Relaxed structures: Pm-3m YAg(110) on R3m InGaZnO4(11-20)

8 cells of YAg(110) on 3 of InGaZnO4(11-20), with [1-12] along [1-10-1]; the film is strained by +2.6% and −2.5% in the plane and +0.4% along its normal. The learned potential PET-MAD placed the film on the substrate, for up to three pairs of terminations. DFT then relaxed up to 6 Å on each side of the interface, with the rest of the substrate held and the rest of the film rigid, and the same atoms of each slab alone.

The interface (40 Ag, 33 Ga, 33 In, 132 O, 40 Y and 33 Zn atoms), relaxed in r2SCAN+rVV10:
311
Lattice="1.911 8.5737 0 -17.1989 0 0 0 0 43.2" pbc="T T F"
O -13.31 4.18 6.906
O -7.577 4.18 6.906
O -1.844 4.18 6.906
O -13.363 7.833 6.936
O -7.63 7.833 6.936
O -1.897 7.833 6.936
O -11.153 2.14 7.016
O -5.42 2.14 7.016
O 0.313 2.14 7.016
O -15.416 5.733 7.049
O -9.683 5.733 7.049
O -3.95 5.733 7.049
In -15.264 3.436 7.164
In -9.531 3.436 7.164
In -3.798 3.436 7.164
Ga -13.57 6.018 7.178
Ga -7.837 6.018 7.178
Ga -2.104 6.018 7.178
Zn -16.832 0.28 7.275
Zn -11.1 0.28 7.275
Zn -5.367 0.28 7.275
O -10.439 8.067 8.545
O -4.706 8.067 8.545
O 1.027 8.067 8.545
O -14.285 2 8.577
O -8.553 2 8.577
O -2.82 2 8.577
In -12.397 3.05 8.578
In -6.665 3.05 8.578
In -0.932 3.05 8.578
Zn -12.371 8.566 8.559
Zn -6.638 8.566 8.559
Zn -0.905 8.566 8.559
O -12.428 6.097 8.721
Ga -10.542 6.088 8.658
O -6.696 6.097 8.721
Ga -4.809 6.088 8.658
O -0.963 6.097 8.721
Ga 0.924 6.088 8.658
O -10.586 4.138 8.89
O -4.853 4.138 8.89
O 0.88 4.138 8.89
O -11.488 1.94 10.307
O -5.755 1.94 10.307
O -0.022 1.94 10.307
In -15.287 2.963 10.333
In -9.554 2.963 10.333
In -3.821 2.963 10.333
O -13.411 4.095 10.3
O -7.678 4.095 10.3
O -1.945 4.095 10.3
Ga -13.383 6.053 10.338
Ga -7.65 6.053 10.338
Ga -1.917 6.053 10.338
O -15.283 6.177 10.315
O -9.55 6.177 10.315
O -3.817 6.177 10.315
O -13.33 8.072 10.271
O -7.597 8.072 10.271
O -1.864 8.072 10.271
Zn -15.267 8.552 10.327
Zn -9.534 8.552 10.327
Zn -3.801 8.552 10.327
Zn -14.332 0.006 11.963
Zn -8.599 0.006 11.963
Zn -2.866 0.006 11.963
O -14.332 1.974 11.963
O -8.599 1.974 11.963
O -2.867 1.974 11.963
In -12.421 3.033 11.963
In -6.688 3.033 11.963
In -0.956 3.033 11.963
O -16.243 4.107 11.963
O -10.51 4.107 11.963
O -4.777 4.107 11.963
O -12.421 6.074 11.963
Ga -10.51 6.055 11.963
O -6.688 6.074 11.963
Ga -4.777 6.055 11.963
O -0.956 6.074 11.963
Ga 0.956 6.055 11.963
O -10.51 8.024 11.963
O -4.777 8.024 11.963
O 0.956 8.024 11.963
Zn -11.466 0.006 13.618
Zn -5.733 0.006 13.618
Zn 0 0.006 13.618
O -11.466 1.974 13.618
O -5.733 1.974 13.618
O 0 1.974 13.618
In -15.288 3.033 13.618
In -9.555 3.033 13.618
In -3.822 3.033 13.618
O -13.377 4.107 13.618
O -7.644 4.107 13.618
O -1.911 4.107 13.618
O -15.288 6.074 13.618
Ga -13.377 6.055 13.618
O -9.555 6.074 13.618
Ga -7.644 6.055 13.618
O -3.822 6.074 13.618
Ga -1.911 6.055 13.618
O -13.377 8.024 13.618
O -7.644 8.024 13.618
O -1.911 8.024 13.618
Zn -14.332 0.006 15.273
Zn -8.599 0.006 15.273
Zn -2.866 0.006 15.273
O -14.332 1.974 15.273
O -8.599 1.974 15.273
O -2.867 1.974 15.273
In -12.421 3.033 15.273
In -6.688 3.033 15.273
In -0.956 3.033 15.273
O -16.243 4.107 15.273
O -10.51 4.107 15.273
O -4.777 4.107 15.273
O -12.421 6.074 15.273
Ga -10.51 6.055 15.273
O -6.688 6.074 15.273
Ga -4.777 6.055 15.273
O -0.956 6.074 15.273
Ga 0.956 6.055 15.273
O -10.51 8.024 15.273
O -4.777 8.024 15.273
O 0.956 8.024 15.273
Zn -11.466 0.006 16.928
Zn -5.733 0.006 16.928
Zn 0 0.006 16.928
O -11.466 1.974 16.928
O -5.733 1.974 16.928
O 0 1.974 16.928
In -15.288 3.033 16.928
In -9.555 3.033 16.928
In -3.822 3.033 16.928
O -13.377 4.107 16.928
O -7.644 4.107 16.928
O -1.911 4.107 16.928
O -15.288 6.074 16.928
Ga -13.377 6.055 16.928
O -9.555 6.074 16.928
Ga -7.644 6.055 16.928
O -3.822 6.074 16.928
Ga -1.911 6.055 16.928
O -13.377 8.024 16.928
O -7.644 8.024 16.928
O -1.911 8.024 16.928
Zn -14.332 0.006 18.583
Zn -8.599 0.006 18.583
Zn -2.866 0.006 18.583
O -14.332 1.974 18.583
O -8.599 1.974 18.583
O -2.867 1.974 18.583
In -12.421 3.033 18.583
In -6.688 3.033 18.583
In -0.956 3.033 18.583
O -16.243 4.107 18.583
O -10.51 4.107 18.583
O -4.777 4.107 18.583
O -12.421 6.074 18.583
Ga -10.51 6.055 18.583
O -6.688 6.074 18.583
Ga -4.777 6.055 18.583
O -0.956 6.074 18.583
Ga 0.956 6.055 18.583
O -10.51 8.024 18.583
O -4.777 8.024 18.583
O 0.956 8.024 18.583
O -5.729 1.932 20.206
O -0.008 1.919 20.212
In -15.296 3.026 20.218
In -9.547 3.024 20.225
In -3.834 3.029 20.201
O -13.393 4.137 20.188
O -1.929 4.118 20.209
O -9.561 6.067 20.238
Ga -7.654 6.073 20.227
O -3.796 6.136 20.235
O -7.678 8.043 20.23
Zn -3.754 8.534 20.238
Zn -11.52 0.004 20.279
O -11.461 1.979 20.257
O -7.631 4.126 20.277
O -15.306 6.068 20.259
Ga -13.376 6.072 20.261
Ga -1.876 6.063 20.252
O -13.39 8.011 20.254
O -1.835 8.02 20.309
Zn 1.873 8.512 20.292
Zn -6.463 8.567 21.657
O -8.556 1.9 21.823
O -14.258 2.024 21.829
In -6.663 2.983 21.817
In -0.957 3.031 21.77
In -12.42 3.129 21.773
O -4.796 4.126 21.836
Zn -14.387 0.027 21.889
Zn -2.803 0.077 21.933
O -2.885 2.03 21.857
O -16.244 3.986 21.922
O -0.968 5.924 21.94
O -12.404 5.986 21.932
Ga -10.482 6.045 21.904
Ga -4.691 6.047 21.918
O -6.638 6.244 21.852
O -10.588 8.041 21.927
O -10.452 4.042 21.954
Ga 1.021 5.943 21.956
O 0.948 7.936 22.006
O -4.622 8.037 22.032
O -15.021 5.827 23.444
O -9.311 6.266 23.36
O -15.47 0.214 23.518
O -5.767 2.148 23.515
O -0.419 2.088 23.543
O -3.655 5.896 23.532
Ga -7.528 6.138 23.525
In -15.367 2.602 23.608
In -9.336 3.129 23.587
In -3.796 3.131 23.564
Ga -1.824 6.263 23.58
O -12.86 3.781 23.681
O -1.74 8.129 23.708
Zn -0.275 0.018 23.765
Zn -5.903 0.187 23.822
Ga -13.081 5.718 23.766
Zn -10.21 8.161 23.903
O -10.717 1.516 24.277
O -6.378 4.933 24.328
O -6.792 7.527 24.49
O -0.724 5.166 24.637
Y -12.354 2.49 25.282
Y -6.676 3.115 25.312
Y -5.017 6.322 25.333
Y -0.978 3.067 25.358
Y -15.902 5.67 25.392
Y -12.912 8.34 25.465
Y -9.486 0.445 25.747
Y -3.403 0.268 25.777
Ag -10.111 6.845 26.221
Ag 1.417 8.391 26.342
Ag -6.37 0.452 26.421
Ag -15.29 2.698 26.417
Ag -3.785 3.379 26.438
Ag -9.584 3.907 26.358
Ag -12.816 5.445 26.378
Ag -2.243 5.998 26.538
Ag -5.485 4.813 28.349
Ag -0.466 7.082 28.43
Ag -15.049 0.776 28.507
Ag 0.656 4.049 28.532
Y -12.003 0.128 28.587
Ag -4.215 1.651 28.585
Ag -10.405 2.667 28.623
Y -8.456 5.563 28.561
Ag -6.723 8.105 28.59
Y -0.975 1.286 28.699
Y -7.277 2.238 28.685
Y -13.372 3.409 28.688
Ag -11.507 6.024 28.695
Y -14.666 6.638 28.65
Y -3.688 7.525 28.721
Y -2.373 4.349 28.848
Y -3.31 0.118 31.184
Ag -6.415 0.654 31.184
Y -9.52 1.19 31.184
Ag -12.626 1.726 31.184
Y -15.731 2.262 31.184
Ag -1.637 2.798 31.184
Y -4.743 3.334 31.184
Ag -7.848 3.869 31.184
Y -10.954 4.405 31.184
Ag -14.059 4.941 31.184
Y 0.035 5.477 31.184
Ag -3.071 6.013 31.184
Y -6.176 6.549 31.184
Ag -9.281 7.085 31.184
Y -12.387 7.62 31.184
Ag 1.707 8.156 31.184
Y -11.913 0.114 33.724
Y -0.924 1.185 33.724
Y -7.135 2.257 33.724
Y -13.346 3.329 33.724
Y -2.358 4.401 33.724
Y -8.569 5.472 33.724
Y -14.779 6.544 33.724
Y -3.791 7.616 33.724
Ag -15.021 0.654 33.811
Ag -4.032 1.726 33.811
Ag -10.243 2.798 33.811
Ag 0.745 3.869 33.811
Ag -5.466 4.941 33.811
Ag -11.676 6.013 33.811
Ag -0.688 7.084 33.811
Ag -6.899 8.156 33.811
Ag -6.421 0.656 36.131
Ag -12.632 1.728 36.131
Ag -1.644 2.799 36.131
Ag -7.855 3.871 36.131
Ag -14.065 4.943 36.131
Ag -3.077 6.014 36.131
Ag -9.288 7.086 36.131
Ag 1.7 8.158 36.131
Y -3.313 0.12 36.286
Y -9.524 1.192 36.286
Y -15.735 2.264 36.286
Y -4.747 3.336 36.286
Y -10.957 4.407 36.286
Y 0.031 5.479 36.286
Y -6.18 6.551 36.286
Y -12.391 7.622 36.286

The strained slab of Pm-3m YAg(110) alone (40 Ag and 40 Y atoms), relaxed in r2SCAN+rVV10:
80
Lattice="1.911 8.5737 0 -17.1989 0 0 0 0 24" pbc="T T F"
Y -3.355 0.126 6.858
Y -9.566 1.198 6.858
Y -15.776 2.269 6.858
Y -4.788 3.341 6.858
Y -10.999 4.413 6.858
Y -0.011 5.484 6.858
Y -6.221 6.556 6.858
Y -12.432 7.628 6.858
Ag -6.461 0.661 7.067
Ag -12.671 1.733 7.067
Ag -1.683 2.804 7.067
Ag -7.894 3.876 7.067
Ag -14.105 4.948 7.067
Ag -3.116 6.02 7.067
Ag -9.327 7.091 7.067
Ag 1.661 8.163 7.067
Ag -15.061 0.661 9.376
Ag -4.073 1.732 9.376
Ag -10.283 2.804 9.376
Ag 0.705 3.876 9.376
Ag -5.506 4.948 9.376
Ag -11.717 6.019 9.376
Ag -0.728 7.091 9.376
Ag -6.939 8.163 9.376
Y -11.954 0.124 9.476
Y -0.966 1.195 9.476
Y -7.176 2.267 9.476
Y -13.387 3.339 9.476
Y -2.399 4.411 9.476
Y -8.61 5.482 9.476
Y -14.82 6.554 9.476
Y -3.832 7.626 9.476
Y -3.353 0.126 11.998
Ag -6.458 0.661 11.998
Y -9.563 1.197 11.998
Ag -12.669 1.733 11.998
Y -15.774 2.269 11.998
Ag -1.68 2.805 11.998
Y -4.786 3.341 11.998
Ag -7.891 3.877 11.998
Y -10.996 4.412 11.998
Ag -14.102 4.948 11.998
Y -0.008 5.484 11.998
Ag -3.114 6.02 11.998
Y -6.219 6.556 11.998
Ag -9.324 7.092 11.998
Y -12.43 7.628 11.998
Ag 1.664 8.164 11.998
Y -11.956 0.121 14.537
Y -0.967 1.193 14.537
Y -7.178 2.264 14.537
Y -13.389 3.336 14.537
Y -2.401 4.408 14.537
Y -8.611 5.479 14.537
Y -14.822 6.551 14.537
Y -3.834 7.623 14.537
Ag -15.064 0.661 14.624
Ag -4.075 1.733 14.624
Ag -10.286 2.805 14.624
Ag 0.702 3.877 14.624
Ag -5.509 4.948 14.624
Ag -11.719 6.02 14.624
Ag -0.731 7.092 14.624
Ag -6.942 8.163 14.624
Ag -6.464 0.663 16.944
Ag -12.675 1.735 16.944
Ag -1.687 2.807 16.944
Ag -7.897 3.878 16.944
Ag -14.108 4.95 16.944
Ag -3.12 6.022 16.944
Ag -9.331 7.093 16.944
Ag 1.657 8.165 16.944
Y -3.356 0.128 17.099
Y -9.567 1.199 17.099
Y -15.778 2.271 17.099
Y -4.79 3.343 17.099
Y -11 4.414 17.099
Y -0.012 5.486 17.099
Y -6.223 6.558 17.099
Y -12.434 7.63 17.099
